Relaxed crystal structures

Fe4GaAl5 (Pmmm), relaxed in r2SCAN:
{"group": "Pmmm", "cell": {"a": 2.958, "b": 3.187, "c": 13.723}, "sites": [["Fe", "2q", 0, 0, 0.2011], ["Fe", "2q", 0, 0, 0.4086], ["Ga", "1a", 0, 0, 0], ["Al", "1h", 0.5, 0.5, 0.5], ["Al", "2t", 0.5, 0.5, 0.1137], ["Al", "2t", 0.5, 0.5, 0.3029]]}

Fe2GaB2 (Pmmn), relaxed in r2SCAN:
{"group": "Pmmn", "origin": 1, "cell": {"a": 2.958, "b": 2.905, "c": 10.914}, "sites": [["Ga", "2a", 0, 0, 0.0796], ["Fe", "2a", 0, 0, 0.7794], ["Fe", "2b", 0, 0.5, 0.4269], ["B", "2a", 0, 0, 0.2849], ["B", "2b", 0, 0.5, 0.6287]]}
